Relaxed structures: amorphous Ge16Sb11Se73

A learned potential made each cell by melting and quenching, and DFT then relaxed it at 0 K.

A cell of the glass, with its volume free (Ge16Sb10Se71), relaxed in r2SCAN+rVV10:
97
Lattice="14.2635 0 0 0 14.2635 0 0 0 14.2635" pbc="T T T"
Se 0.873 10.912 0.295
Ge 8.009 5.727 0.408
Ge 2.06 8.868 0.351
Se 10.41 5.862 0.494
Ge 1.572 5.137 0.604
Se 0.389 7.2 0.835
Se 3.86 13.132 0.83
Se 0.474 0.599 0.893
Se 10.906 2.087 1.155
Se 6.882 0.638 1.44
Se 3.747 9.439 1.947
Ge 2.508 11.522 1.923
Se 8.847 12.02 2.357
Sb 4.387 3.558 2.625
Se 7.227 6.414 2.577
Se 10.481 8.802 2.584
Ge 5.052 14.035 2.673
Se 1.842 4.205 2.753
Ge 10.627 6.439 2.827
Se 7.728 2.304 2.881
Se 12.21 13.198 2.975
Ge 11.192 1.102 3.263
Sb 6.916 10.649 3.434
Se 12.712 5.844 3.775
Se 3.756 1.366 3.868
Se 1.78 12.579 3.919
Se 8.82 5.367 3.963
Se 0.671 8.833 3.988
Sb 2.766 7.311 4.348
Se 11.897 9.688 4.312
Se 12.989 2.235 4.412
Sb 10.426 11.849 4.402
Se 9.12 1.174 4.468
Se 5.579 12.613 4.479
Se 5.004 4.864 4.849
Se 12.045 4.191 5.327
Ge 1.152 10.73 5.279
Se 8.126 10.698 5.781
Se 4.207 8.884 5.865
Sb 13.385 13.786 5.938
Se 1.423 5.711 5.972
Se 10.702 13.602 6.344
Se 7.589 8.427 6.439
Se 13.437 11.198 6.501
Se 5.563 1.47 6.578
Se 1.966 2.878 6.596
Ge 4.281 3.475 6.628
Se 2.649 10.2 7.021
Se 2.079 0.48 7.09
Se 6.941 5.64 7.503
Se 11.386 6.501 7.535
Se 10.479 10.087 7.949
Ge 0.685 6.632 8.021
Se 13.057 8.081 7.974
Se 0.048 0.27 8.28
Se 5.682 12.11 8.26
Se 4.862 4.881 8.478
Se 9.027 2.619 8.71
Se 11.434 2.735 8.676
Se 7.34 13.688 8.741
Se 6.173 1.469 8.908
Sb 7.847 9.076 9.019
Se 0.13 4.631 9.22
Ge 12.053 4.961 9.219
Se 8.101 6.448 9.387
Se 2.261 7.766 9.379
Se 11.383 13.488 9.545
Ge 11.304 11.106 9.862
Se 5.374 8.822 10.132
Sb 3.406 14.154 10.322
Se 13.64 10.809 10.409
Ge 5.004 11.116 10.379
Se 2.73 11.673 10.712
Se 10.385 7.682 10.999
Se 1.22 1.005 11.292
Sb 9.089 2.94 11.321
Se 11.486 5.624 11.467
Sb 1.052 7.098 11.537
Se 9.699 10.869 11.612
Se 6.664 3.812 11.788
Ge 10.954 14.196 11.765
Se 8.675 0.464 12.044
Se 12.292 1.899 12.137
Se 13.703 9.19 12.092
Se 5.285 0 12.205
Se 6.166 12.061 12.228
Se 3.215 8.136 12.717
Se 7.087 7.225 13.099
Sb 10.559 8.998 13.234
Ge 1.413 1.981 13.431
Se 0.063 3.95 13.478
Se 3.594 5.024 13.579
Se 11.714 12.911 13.6
Se 3.685 2.625 13.936
Se 7.253 3.535 14.07
Se 8.02 9.117 14.108
Ge 12.531 0.794 14.251

A cell of the glass, with its volume free (Ge16Sb12Se74), relaxed in r2SCAN+rVV10:
102
Lattice="14.59 0 0 0 14.59 0 0 0 14.59" pbc="T T T"
Se 14.335 7.86 0.388
Se 1.838 0.876 0.482
Se 11.032 2.412 0.517
Ge 13.407 5.648 0.531
Se 4.886 8.786 0.779
Se 4.333 5.025 1.041
Se 10.901 9.279 1.177
Se 13.981 11.886 1.247
Se 7.655 4.022 1.501
Se 2.889 9.826 1.598
Se 3.448 12.072 1.741
Sb 13.864 14.463 1.738
Se 8.842 10.113 1.94
Sb 6.073 1.991 2.146
Se 2.292 4.499 2.188
Se 5.213 6.961 2.18
Se 2.575 2.166 2.321
Ge 9.361 2.595 2.276
Se 8.243 0.55 2.533
Se 13.07 4.802 2.666
Se 11.399 0.067 2.962
Se 9.871 6.67 3.431
Sb 13.296 7.244 3.78
Se 6.873 12.149 3.759
Ge 8.782 8.718 3.874
Ge 4.521 12.206 3.883
Se 0.499 14.227 4.017
Se 1.294 7.179 4.275
Se 10.219 3.237 4.443
Se 6.421 4.664 4.528
Sb 0.758 11.692 4.486
Se 3.76 14.406 4.599
Se 6.628 8.382 4.68
Se 13.031 10.527 4.717
Ge 8.774 5.086 4.87
Se 0.591 3.34 5.023
Se 11.185 13.4 4.992
Se 9.737 10.246 5.456
Se 3.977 10.639 5.538
Se 5.671 0.72 5.691
Se 9.083 13.94 5.748
Ge 0.578 5.588 5.871
Sb 6.637 10.676 5.936
Se 12.923 6.295 6.199
Sb 3.863 2.886 6.347
Ge 6.278 5.277 6.849
Se 13.129 0.897 6.86
Se 4.615 7.061 6.92
Se 1.151 12.26 7.019
Se 9.048 1.271 7.206
Ge 0.393 2.324 7.167
Se 8.586 5.745 7.178
Se 10.613 8.969 7.234
Sb 13.096 9.939 7.25
Se 2.469 1.304 7.782
Se 5.602 14.078 7.77
Se 1.802 5.367 7.925
Ge 13.941 13.541 7.966
Se 5.48 3.522 8.236
Se 12.086 12.113 8.284
Ge 7.741 0.091 8.779
Se 0.021 4.063 8.778
Ge 4.909 7.847 9.136
Se 6.118 9.944 9.183
Se 8.456 12.575 9.557
Se 3.122 12.505 9.669
Se 2.699 8.32 9.894
Se 0.168 14.57 9.953
Se 11.069 2.374 10.203
Se 6.279 6.34 10.292
Se 10.254 5.683 10.447
Se 10.553 7.994 10.492
Se 7.435 1.487 10.679
Ge 4.654 11.04 10.713
Se 10.207 13.311 11.023
Se 13.92 6.737 11.179
Se 3.585 1.298 11.278
Se 2.812 4.724 11.368
Ge 9.613 1.013 11.516
Sb 14.474 12.51 11.506
Se 12.742 2.943 11.792
Ge 12.148 5.249 11.815
Ge 3.485 13.611 11.764
Se 3.408 9.376 11.867
Se 7.219 8.774 12.206
Se 5.539 12.49 12.357
Ge 1.034 5.742 12.5
Sb 4.88 5.959 12.52
Se 12.447 10.189 12.661
Se 6.138 3.788 12.77
Se 12.764 13.925 12.845
Se 8.525 10.61 12.88
Sb 10.359 8.672 13.167
Se 1.774 12.968 13.273
Sb 3.973 2.385 13.618
Se 7.983 7.213 13.72
Se 9.764 0.796 13.921
Se 0.087 4.05 13.897
Se 11.292 5.918 13.984
Se 1.848 7.336 14.089
Sb 11.768 11.999 14.405
Se 5.702 0.686 14.553

A cell of the glass, with its volume free (Ge16Sb10Se72), relaxed in r2SCAN+rVV10:
98
Lattice="14.2702 0 0 0 14.2702 0 0 0 14.2702" pbc="T T T"
Se 6.11 0.685 0.097
Se 3.917 4.124 0.194
Se 6.415 11.367 0.193
Ge 6.642 9.028 0.268
Ge 14.017 2.538 0.421
Se 0.562 13.55 0.37
Se 12.078 7.632 0.54
Se 11.899 1.688 0.96
Se 8.125 1.553 1.088
Se 0.167 4.746 1.084
Se 1.593 1.231 1.179
Se 7.375 5.113 1.645
Sb 4.693 6.294 1.592
Se 2.352 7.905 1.856
Sb 8.723 7.149 2.488
Se 6.613 8.72 2.623
Se 12.281 10.24 2.834
Sb 0.643 10.69 2.836
Se 4.856 2.268 2.984
Se 11.29 5.186 3.093
Ge 7.102 1.64 3.285
Sb 10.744 2.63 3.254
Se 3.612 12.172 3.412
Se 2.405 4.333 3.581
Se 10.69 13.639 3.595
Se 6.882 13.55 3.784
Ge 2.029 7.543 4.135
Se 0.11 12.931 4.141
Ge 12.238 11.984 4.4
Se 0.69 5.61 4.594
Se 12.888 2.595 4.733
Se 5.112 10.915 4.777
Se 8.436 2.682 4.897
Ge 8.869 12.996 4.984
Se 8.383 6.791 5.088
Se 1.066 9.491 5.132
Se 8.816 10.613 5.097
Ge 10.582 5.982 5.262
Sb 3.878 3.178 5.444
Se 4.048 7.161 5.365
Se 12.28 7.646 5.509
Se 2.05 1.222 5.565
Sb 3.513 13.114 5.857
Se 5.779 0.118 6.327
Se 12.521 0.851 6.255
Sb 3.885 9.419 6.631
Se 12.193 11.457 6.739
Se 9.251 14.004 7.134
Se 10.443 4.61 7.234
Ge 10.009 10.629 7.167
Se 1.973 4.146 7.413
Se 6.364 8.931 7.479
Se 1.315 7.569 7.834
Ge 12.075 7.63 7.879
Se 1.014 12.901 8.026
Sb 1.598 1.38 8.193
Se 13.224 1.846 8.232
Se 6.861 3.323 8.158
Se 5.696 5.343 8.26
Se 9.925 8.569 8.369
Se 12.31 5.337 8.45
Se 8.746 12.169 8.516
Se 4.998 0.428 8.628
Se 13.871 8.813 8.928
Ge 3.473 4.863 9.062
Se 4.723 12.374 9.089
Se 2.914 7.157 9.545
Se 5.795 8.858 9.771
Ge 2.415 12.487 9.815
Se 9.771 1.92 10.128
Ge 8.046 3.639 10.259
Se 8.798 5.834 10.497
Se 2.259 10.332 10.738
Se 7.403 10.122 10.895
Se 2.938 3.497 10.952
Se 13.118 13.207 10.988
Se 11.509 9.801 11.403
Se 2.619 14.263 11.375
Se 6.415 3.371 11.99
Se 0.08 6.975 12.046
Sb 5.854 11.988 11.966
Se 6.432 0.966 12.106
Se 14.177 2.342 12.307
Ge 0.446 0.039 12.357
Se 10.135 1.412 12.377
Se 11.502 4.632 12.434
Se 2.786 5.133 12.632
Se 3.674 10.718 12.594
Ge 12.396 11.658 12.604
Se 9.343 13.383 12.599
Ge 13.006 8.711 12.914
Sb 7.784 5.873 13.06
Se 4.974 7.619 13.604
Ge 13.105 5.801 13.725
Se 8.731 8.274 13.689
Se 14.232 10.588 13.699
Se 9.805 4.505 14.076
Se 10.818 12.52 14.164

A cell of the glass, with its volume free (Ge16Sb12Se74), relaxed in r2SCAN+rVV10:
102
Lattice="14.6622 0 0 0 14.6622 0 0 0 14.6622" pbc="T T T"
Sb 10.451 2.905 0.191
Se 13.874 4.693 0.158
Ge 14.394 7.012 0.392
Se 10.484 9.558 0.673
Ge 4.461 3.734 0.971
Ge 0.92 3.407 1.226
Se 5.017 8.797 1.166
Sb 13.095 11.917 1.303
Se 4.439 1.409 1.433
Se 10.968 13.434 1.537
Se 6.534 4.637 1.703
Se 11.526 4.344 2.136
Se 2.653 4.813 2.115
Se 1.758 10.664 2.054
Se 7.705 11.345 2.104
Se 8.233 0.771 2.34
Se 13.594 7.856 2.524
Sb 3.999 11.903 2.582
Se 0.055 13.497 2.619
Se 13.36 0.788 2.912
Ge 6.52 9.458 2.899
Se 0.339 2.373 3.304
Sb 6.094 1.743 3.427
Se 9.632 4.286 3.609
Se 7.864 7.658 3.614
Sb 5.738 6.164 3.688
Se 0.039 6.303 3.863
Sb 9.957 1.754 4.071
Se 11.009 10.361 4.204
Se 3.115 13.737 4.184
Se 2.109 7.399 4.266
Se 4.826 10.173 4.419
Se 5.432 14.079 4.585
Se 8.682 13.042 5.03
Se 3.068 2.897 5.375
Se 9.004 10.749 5.41
Se 6.795 4.653 5.512
Se 14.442 9.586 5.732
Ge 12.097 9.542 6.144
Se 8.385 1.704 6.151
Se 12.26 3.62 6.211
Se 11.408 7.279 6.422
Se 11.833 14.337 6.356
Ge 4.7 4.137 6.535
Se 2.26 7.504 6.634
Se 4.376 6.507 6.957
Sb 3.598 0.923 7.087
Se 0.81 12.868 7.067
Se 6.225 11.489 7.188
Sb 9.408 14.236 7.242
Se 14.128 2.49 7.284
Se 7.633 8.119 7.327
Ge 14.349 10.88 7.723
Ge 9.723 7.273 8.08
Se 11.981 10.923 8.06
Ge 12.605 0.874 8.238
Se 5.261 2.583 8.228
Se 9.158 4.993 8.205
Sb 3.895 10.814 8.187
Ge 11.282 4.007 8.342
Sb 14.548 5.8 8.282
Se 1.71 1.46 8.859
Se 7.575 11.45 9.136
Ge 0.852 13.952 9.18
Se 10.77 1.905 9.335
Ge 7.027 9.13 9.391
Se 0.753 9.772 9.55
Se 2.043 4.958 9.564
Se 13.925 7.942 9.705
Se 4.717 8.957 9.829
Se 4.113 12.892 9.759
Se 12.701 5.044 9.946
Se 13.353 14.217 10.073
Se 10.315 8.314 10.156
Se 7.196 0.28 10.274
Se 6.858 4.075 10.628
Se 2.03 12.728 10.828
Se 8.198 7.995 11.134
Se 0.953 3.931 11.414
Se 4.049 1.258 11.595
Ge 6.301 2.033 11.668
Sb 8.276 13.155 11.807
Se 9.97 0.301 12.537
Ge 2.766 2.988 12.611
Se 1.815 8.604 12.61
Se 10.325 4.534 12.814
Sb 7.717 4.775 12.995
Se 3.149 10.422 13.236
Se 13.104 7.977 13.302
Se 4.281 4.609 13.426
Se 13.231 12.667 13.441
Se 9.68 10.843 13.492
Se 6.4 12.913 13.606
Se 7.245 2.311 13.809
Se 12.648 1.775 14.031
Se 6.57 8.775 14.061
Ge 11.636 14.277 14.058
Se 1.611 1.764 14.306
Se 10.989 7.547 14.275
Ge 7.486 10.966 14.428
Se 2.034 7.148 14.466
Se 1.78 11.759 14.61

A cell of the glass, with its volume free (Ge16Sb10Se72), relaxed in r2SCAN+rVV10:
98
Lattice="14.2813 0 0 0 14.2813 0 0 0 14.2813" pbc="T T T"
Se 9.587 4.399 0.171
Se 7.514 3.164 0.495
Se 7.027 13.521 0.566
Ge 8.667 0.973 0.738
Se 2.912 12.166 0.785
Se 8.003 7.224 0.857
Se 1.473 6.443 0.988
Se 4.813 9.183 1.077
Ge 12.244 11.476 1.089
Ge 2.654 1.61 1.42
Se 13.216 2.961 1.433
Se 5.008 1.529 1.571
Sb 7.3 9.592 1.773
Se 10.107 11.893 1.994
Se 1.703 13.756 2.013
Sb 12.131 5.258 2.295
Se 5.111 5.362 2.466
Se 14.026 10.581 2.476
Ge 3.99 10.882 2.499
Se 9.813 1.522 2.689
Ge 7.189 6.446 2.939
Se 0.131 6.531 2.93
Se 2.16 3.284 3.008
Se 10.854 8.255 2.999
Se 5.814 12.128 3.306
Se 12.926 14.166 3.297
Sb 4.714 3.11 3.73
Se 3.338 7.709 4.003
Sb 10.506 13.518 3.989
Se 7.013 8.503 4.105
Se 8.664 5.078 4.172
Se 2.64 9.979 4.321
Ge 13.702 12.187 4.302
Sb 12.998 8.604 4.481
Se 7.351 0.839 4.64
Ge 10.031 6.925 4.848
Se 1.537 12.762 5.276
Se 10.892 2.46 5.557
Se 12.18 6.141 5.551
Se 11.991 11.22 5.556
Se 1.272 5.324 5.928
Sb 5.434 11.943 5.91
Se 8.052 11.656 6.103
Se 5.611 0.356 6.207
Se 4.995 5.198 6.306
Ge 8.84 1.544 6.373
Se 1.641 1.496 6.515
Sb 3.222 7.109 6.513
Se 9.629 8.145 6.853
Se 13.762 0.831 7.138
Ge 7.734 9.576 7.233
Se 5.467 9.194 7.364
Ge 1.856 3.703 7.498
Ge 1.314 11.9 7.508
Se 0.635 9.719 7.618
Se 7.65 3.116 7.701
Se 9.555 14.052 7.829
Sb 11.499 3.413 7.886
Se 9.282 4.807 7.883
Se 4.119 4.133 8.215
Se 3.46 12.374 8.521
Se 14.083 13.373 8.824
Se 12.818 6.891 8.882
Sb 12.469 11.036 8.945
Se 10.823 1.256 9.227
Se 8.8 10.01 9.348
Se 0.628 3.722 9.544
Se 3.261 0.141 9.596
Se 6.574 6.494 9.633
Se 0.568 6.047 9.816
Ge 8.113 8.095 10.534
Se 11.873 8.063 10.716
Se 3.198 8.253 10.743
Se 14.204 10.714 10.848
Se 10.948 12.368 10.752
Se 8.447 3.715 11.096
Se 7.2 12.728 11.309
Se 9.983 6.913 11.485
Ge 5.265 7.269 11.459
Se 5.023 11.861 11.565
Se 12.329 3.236 11.698
Se 4.643 3.701 11.887
Se 3.619 13.678 11.887
Sb 6.763 2.218 12.267
Se 6.723 8.96 12.278
Ge 12.508 11.581 12.299
Ge 10.16 3.023 12.577
Se 2.486 9.162 12.798
Se 9.92 0.71 13.032
Se 1.442 3.999 13
Se 4.987 5.626 13.172
Se 8.183 12.132 13.351
Se 1.568 1.742 13.543
Se 0.658 7.858 13.529
Ge 13.418 4.094 13.671
Se 11.623 9.869 13.73
Se 13.222 13.113 13.956
Se 12.215 6.107 14.09

A cell of the glass, with its volume free (Ge16Sb12Se74), relaxed in r2SCAN+rVV10:
102
Lattice="14.5229 0 0 0 14.5229 0 0 0 14.5229" pbc="T T T"
Ge 4.041 4.169 0.068
Ge 10.887 9.624 0.121
Se 13.054 10.595 0.28
Se 2.16 9.492 0.442
Se 9.014 11.068 0.474
Ge 7.406 4.259 0.632
Sb 13.038 4.579 0.558
Se 1.915 3.311 0.694
Se 4.1 0.641 1.039
Ge 3.199 7.449 1.048
Ge 4.205 10.33 1.351
Se 13.232 2.152 1.506
Se 10.651 7.809 1.65
Sb 5.793 13.266 1.715
Se 9.28 3.604 1.952
Se 5.429 4.3 1.973
Se 5.17 8.273 2.069
Sb 12.697 12.44 2.103
Se 1.854 6.08 2.438
Se 12.326 5.306 2.993
Se 9.405 14.216 2.951
Se 2.856 0.48 3.068
Se 4.071 11.899 3.104
Se 0.501 11.985 3.262
Se 11.372 10.887 3.68
Sb 13.742 3.307 3.788
Se 7.585 10.889 3.816
Se 13.553 8.269 3.947
Se 8.081 3.354 3.995
Se 2.964 2.401 4.229
Se 8.55 6.812 4.327
Ge 9.506 12.23 4.284
Ge 8.192 1.028 4.53
Ge 2.102 7.051 4.595
Ge 0.345 10.113 4.724
Se 2.629 9.351 4.772
Se 5.986 14.481 4.824
Se 11.895 1.938 5.038
Se 10.47 6.728 5.634
Se 14.457 6.811 5.555
Se 3.645 5.618 5.695
Se 6.866 7.553 5.788
Ge 7.612 9.801 5.946
Se 4.879 1.634 6.114
Sb 13.849 13.277 6.2
Se 6.321 3.426 6.507
Se 1.841 14.063 6.454
Se 9.178 0.731 6.585
Se 9.853 9.957 6.695
Se 9.644 12.433 6.665
Se 12.109 3.35 6.908
Se 14.165 10.811 6.89
Se 10.279 4.804 7.062
Se 5.863 10.944 7.096
Ge 2.747 5.838 7.896
Se 2.716 12.544 7.993
Se 1.024 4.169 8.272
Se 2.175 8.056 8.389
Sb 8.021 2.692 8.531
Sb 12.172 7.268 8.68
Se 13.183 13.971 8.713
Se 2.915 2.812 8.874
Se 6.123 13.816 8.898
Se 9.608 7.471 9.312
Ge 6.151 10.115 9.294
Se 0.426 0.774 9.52
Se 4.19 4.76 9.485
Se 6.033 7.753 9.523
Se 9.743 14.511 9.457
Se 6.088 1.473 9.813
Ge 1.883 13.466 10.04
Se 7.262 4.744 10.093
Se 12.515 5.196 10.173
Se 8.253 10.769 10.193
Se 12.943 9.207 10.31
Ge 7.919 13.129 10.308
Se 4.175 10.766 10.459
Sb 3.675 8.202 10.559
Se 9.364 5.549 10.7
Se 10.49 1.28 11.211
Se 0.683 11.824 11.242
Sb 0.211 5.369 11.515
Se 0.175 8.389 11.595
Se 11.007 11.937 11.708
Se 3.545 14.082 11.656
Sb 12.332 14.155 12.185
Se 13.706 3.024 12.462
Se 10.458 8.396 12.649
Se 7.564 13.723 12.592
Se 5.046 3.005 12.747
Sb 1.523 1.985 12.997
Sb 2.148 12.619 13.29
Ge 9.581 12.733 13.414
Se 14.012 6.968 13.459
Se 3.672 6.289 13.566
Se 7.131 2.424 13.677
Se 10.732 4.504 13.796
Se 7.532 6.397 14.132
Ge 9.88 6.689 14.204
Se 0.534 14.467 14.235
Se 5.418 11.56 14.258
Se 10.969 14.381 14.444
